Relaxed structures: amorphous Nb0.6Al0.4O2.1 on 4H-SiC

The learned potential PET-MAD made the insulator by melting and quenching. DFT then relaxed each cell, the stacks only partly.

A periodic stack with two interfaces, and hydrogen caps where the channel is cut (Al13C120H24Nb19O79Si120), relaxed in r2SCAN:
375
Lattice="9.2284 5.328 0 -9.2284 5.328 0 0 0 47.608" pbc="T T T"
Si -1.513 2.639 0.006
Si 1.552 2.652 -0.005
Si 0.023 5.311 0.04
Si -1.555 8.002 0.049
Si 1.517 7.986 0.039
Si -0.003 10.639 0.035
C 4.604 4.458 0.544
C -3.094 1.792 0.584
C 0.012 1.758 0.633
C -7.658 4.449 0.584
C -1.513 4.416 0.613
C -4.574 4.46 0.595
C -6.143 7.098 0.626
C -0.011 7.102 0.647
C 3.066 7.115 0.627
C 1.544 4.424 0.655
C 7.678 4.444 0.654
C -3.07 7.115 0.654
Si -3.081 1.78 2.499
Si 0.003 1.772 2.516
Si -7.68 4.445 2.504
Si -4.605 4.446 2.498
Si -1.533 4.432 2.512
Si 1.54 4.435 2.524
Si 4.612 4.443 2.487
Si 7.684 4.44 2.528
Si -6.15 7.098 2.508
Si -3.076 7.105 2.522
Si -0.002 7.102 2.528
Si 3.074 7.105 2.516
C -1.538 0.888 3.142
C 1.538 0.888 3.142
C -6.152 3.552 3.142
C -3.076 3.552 3.142
C 0 3.552 3.142
C 3.076 3.552 3.142
C 6.152 3.552 3.142
C -4.614 6.216 3.142
C -1.538 6.216 3.142
C 1.538 6.216 3.142
C 4.614 6.216 3.142
C 0 8.88 3.142
Si -1.538 0.888 5.036
Si 1.538 0.888 5.036
Si -6.152 3.552 5.036
Si -3.076 3.552 5.036
Si 0 3.552 5.036
Si 3.076 3.552 5.036
Si 6.152 3.552 5.036
Si -4.614 6.216 5.036
Si -1.538 6.216 5.036
Si 1.538 6.216 5.036
Si 4.614 6.216 5.036
Si 0 8.88 5.036
C -3.076 1.776 5.666
C 0 1.776 5.666
C 3.076 1.776 5.666
C -7.69 4.44 5.666
C -4.614 4.44 5.666
C -1.538 4.44 5.666
C 1.538 4.44 5.666
C 4.614 4.44 5.666
C 7.69 4.44 5.666
C -3.076 7.104 5.666
C 0 7.104 5.666
C 3.076 7.104 5.666
Si -3.076 1.776 7.554
Si 0 1.776 7.554
Si 3.076 1.776 7.554
Si -7.69 4.44 7.554
Si -4.614 4.44 7.554
Si -1.538 4.44 7.554
Si 1.538 4.44 7.554
Si 4.614 4.44 7.554
Si 7.69 4.44 7.554
Si -3.076 7.104 7.554
Si 0 7.104 7.554
Si 3.076 7.104 7.554
C 0 0 8.178
C -4.614 2.664 8.178
C -1.538 2.664 8.178
C 1.538 2.664 8.178
C 4.614 2.664 8.178
C -6.152 5.328 8.178
C -3.076 5.328 8.178
C 0 5.328 8.178
C 3.076 5.328 8.178
C 6.152 5.328 8.178
C -1.538 7.992 8.178
C 1.538 7.992 8.178
Si 0 0 10.071
Si -4.614 2.664 10.071
Si -1.538 2.664 10.071
Si 1.538 2.664 10.071
Si 4.614 2.664 10.071
Si -6.152 5.328 10.071
Si -3.076 5.328 10.071
Si 0 5.328 10.071
Si 3.076 5.328 10.071
Si 6.152 5.328 10.071
Si -1.538 7.992 10.071
Si 1.538 7.992 10.071
C -3.076 1.776 10.702
C 0 1.776 10.702
C 3.076 1.776 10.702
C -7.69 4.44 10.702
C -4.614 4.44 10.702
C -1.538 4.44 10.702
C 1.538 4.44 10.702
C 4.614 4.44 10.702
C 7.69 4.44 10.702
C -3.076 7.104 10.702
C 0 7.104 10.702
C 3.076 7.104 10.702
H -3.076 1.776 11.772
H 0 1.776 11.772
H 3.076 1.776 11.772
H -7.69 4.44 11.772
H -4.614 4.44 11.772
H -1.538 4.44 11.772
H 1.538 4.44 11.772
H 4.614 4.44 11.772
H 7.69 4.44 11.772
H -3.076 7.104 11.772
H 0 7.104 11.772
H 3.076 7.104 11.772
H -3.076 1.776 15.632
H 0 1.776 15.632
H 3.076 1.776 15.632
H -7.69 4.44 15.632
H -4.614 4.44 15.632
H -1.538 4.44 15.632
H 1.538 4.44 15.632
H 4.614 4.44 15.632
H 7.69 4.44 15.632
H -3.076 7.104 15.632
H 0 7.104 15.632
H 3.076 7.104 15.632
C -3.076 1.776 16.702
C 0 1.776 16.702
C 3.076 1.776 16.702
C -7.69 4.44 16.702
C -4.614 4.44 16.702
C -1.538 4.44 16.702
C 1.538 4.44 16.702
C 4.614 4.44 16.702
C 7.69 4.44 16.702
C -3.076 7.104 16.702
C 0 7.104 16.702
C 3.076 7.104 16.702
Si 0 0 17.333
Si -4.614 2.664 17.333
Si -1.538 2.664 17.333
Si 1.538 2.664 17.333
Si 4.614 2.664 17.333
Si -6.152 5.328 17.333
Si -3.076 5.328 17.333
Si 0 5.328 17.333
Si 3.076 5.328 17.333
Si 6.152 5.328 17.333
Si -1.538 7.992 17.333
Si 1.538 7.992 17.333
C 0 0 19.227
C -4.614 2.664 19.227
C -1.538 2.664 19.227
C 1.538 2.664 19.227
C 4.614 2.664 19.227
C -6.152 5.328 19.227
C -3.076 5.328 19.227
C 0 5.328 19.227
C 3.076 5.328 19.227
C 6.152 5.328 19.227
C -1.538 7.992 19.227
C 1.538 7.992 19.227
Si -3.076 1.776 19.85
Si 0 1.776 19.85
Si 3.076 1.776 19.85
Si -7.69 4.44 19.85
Si -4.614 4.44 19.85
Si -1.538 4.44 19.85
Si 1.538 4.44 19.85
Si 4.614 4.44 19.85
Si 7.69 4.44 19.85
Si -3.076 7.104 19.85
Si 0 7.104 19.85
Si 3.076 7.104 19.85
C -3.076 1.776 21.738
C 0 1.776 21.738
C 3.076 1.776 21.738
C -7.69 4.44 21.738
C -4.614 4.44 21.738
C -1.538 4.44 21.738
C 1.538 4.44 21.738
C 4.614 4.44 21.738
C 7.69 4.44 21.738
C -3.076 7.104 21.738
C 0 7.104 21.738
C 3.076 7.104 21.738
Si -1.538 0.888 22.369
Si 1.538 0.888 22.369
Si -6.152 3.552 22.369
Si -3.076 3.552 22.369
Si 0 3.552 22.369
Si 3.076 3.552 22.369
Si 6.152 3.552 22.369
Si -4.614 6.216 22.369
Si -1.538 6.216 22.369
Si 1.538 6.216 22.369
Si 4.614 6.216 22.369
Si 0 8.88 22.369
C -1.538 0.888 24.262
C 1.538 0.888 24.262
C -6.152 3.552 24.262
C -3.076 3.552 24.262
C 0 3.552 24.262
C 3.076 3.552 24.262
C 6.152 3.552 24.262
C -4.614 6.216 24.262
C -1.538 6.216 24.262
C 1.538 6.216 24.262
C 4.614 6.216 24.262
C 0 8.88 24.262
Si -3.074 1.775 24.889
Si 0.001 1.772 24.92
Si 3.073 1.776 24.907
Si -4.613 4.439 24.868
Si -1.538 4.443 24.881
Si 1.538 4.443 24.898
Si 4.61 4.436 24.885
Si 7.687 4.438 24.893
Si -3.073 7.102 24.873
Si -0.003 7.099 24.903
Si 3.071 7.1 24.912
Si 1.54 9.765 24.901
C -4.611 4.44 26.731
C -0.005 1.767 26.848
C 3.07 1.774 26.821
C -1.545 4.445 26.757
C 1.534 4.446 26.787
C 4.603 4.425 26.763
C 7.672 4.433 26.775
C -3.075 7.093 26.751
C -0.015 7.087 26.798
C 3.069 7.088 26.84
C 6.15 7.1 26.78
C 1.543 9.758 26.779
Si -3.085 5.324 27.346
Si -4.611 2.676 27.364
Si -1.556 2.679 27.399
Si -6.146 5.308 27.388
Si -0.012 5.305 27.428
Si 3.08 5.294 27.425
Si 6.134 5.321 27.38
Si -4.596 7.978 27.381
Si -1.561 7.983 27.383
Si -0.005 10.622 27.443
Si 1.534 2.681 27.45
Si 1.516 7.984 27.453
O -4.591 2.843 28.998
O -1.639 2.907 29.025
O -5.972 5.205 29.017
O 5.968 5.335 29.006
O -3.1 5.371 29.025
O -4.382 7.963 29.016
O -0.038 10.393 29.033
O 1.563 2.871 29.074
O -0.055 5.136 29.082
O 3.121 5.139 29.096
O -1.569 7.988 29.068
O 1.324 7.998 29.068
Al -0.085 8.825 29.769
Nb -4.883 4.218 30.26
Nb -1.551 4.281 30.341
Nb 4.789 4.827 30.425
Nb -3.187 7.168 30.404
Nb 1.66 4.252 30.464
O -1.801 6.125 31.101
O -1.227 0.785 31.203
O -3.169 3.829 31.165
O 1.653 5.947 31.229
O -4.707 6.197 31.249
O -0.058 3.663 31.336
O 3.231 3.682 31.266
O 3.118 8.714 31.255
O -3.225 8.774 31.289
O 4.749 6.178 31.45
O 0.183 8.464 31.452
Al 1.802 7.619 31.661
O 1.581 1.619 32.21
Nb -0.394 1.325 32.587
Nb -5.917 6.827 32.886
Al 0.037 8.736 33.235
O 1.695 8.106 33.37
O -1.715 2.294 33.606
O -0.188 10.418 33.563
O -3.873 6.979 33.672
O -6.15 5.291 33.758
O 3.284 5.796 34.069
O -1.099 7.688 34.062
O 3.106 2.878 34.197
Al 2.752 8.966 34.523
O -4.783 3.143 34.635
Nb -2.482 6.702 34.751
Nb -2.936 3.048 34.872
O -2.227 4.873 34.932
Nb 3.452 4.511 35.178
O 1.683 9.13 35.829
O 5.284 4.623 35.93
O -2.632 2.317 36.398
O -2.999 7.348 36.487
O 2.252 4.797 36.554
Al 0.638 8.663 37.089
O -1.074 9.409 37.108
Nb 6.37 3.761 37.19
O 0.339 6.968 37.278
Al 1.296 5.654 37.765
O 1.373 9.409 38.551
O 0.513 4.286 38.673
O 5.569 3.884 38.851
O 2.492 6.327 38.953
O 1.278 1.399 39.064
Nb 0.317 2.798 39.707
Nb -7.405 4.982 40.053
O -1.48 2.307 40.257
Al 5.203 3.921 40.59
O -5.738 5.585 40.707
Nb 2.81 6.809 40.659
O 2.229 8.528 40.886
O 4.731 7.32 40.96
O 6.441 5.12 41.12
O 3.697 4.67 41.167
O -3.859 7.646 41.209
O 1.213 3.095 41.275
O -8.749 5.322 41.317
O -2.995 4.904 41.431
Nb 6.446 6.893 41.404
O 1.521 5.945 41.682
Al 2.175 4.347 41.969
Nb -4.23 5.978 41.952
Al -8.801 5.272 43.026
O -2.531 1.662 43.292
O -5.052 4.438 43.403
O 1.676 4.238 43.709
O -6.139 7.091 43.666
O 0.226 1.52 43.812
O -3.42 6.595 43.817
O -1.058 9.911 43.802
O 2.711 7.142 43.875
O 1.406 9.498 43.977
O -0.262 7.002 44.137
Al 1.64 2.483 44.31
Nb -6.041 3.552 44.591
Nb 1.422 5.96 44.679
Nb -1.598 0.925 44.799
Al -4.932 6.636 44.849
Al -1.959 6.616 44.881
Al -0.067 8.796 44.977
O -5.912 5.34 45.879
O 6.334 5.46 45.933
O 4.37 8.131 45.945
O -1.447 2.424 45.966
O 1.565 2.638 46.009
O 0.097 5.362 46.005
O -2.8 5.505 45.988
O 2.747 5.484 45.977
O -4.588 7.882 45.994
O -1.508 8.03 45.982
O 1.389 7.995 45.977
O -0.142 10.47 46.01
Si -4.644 2.693 47.581
Si -6.095 5.349 47.565
Si 3.028 5.345 47.603
Si 6.16 5.342 47.593
Si -3.008 5.354 47.591
Si -4.61 7.982 47.593
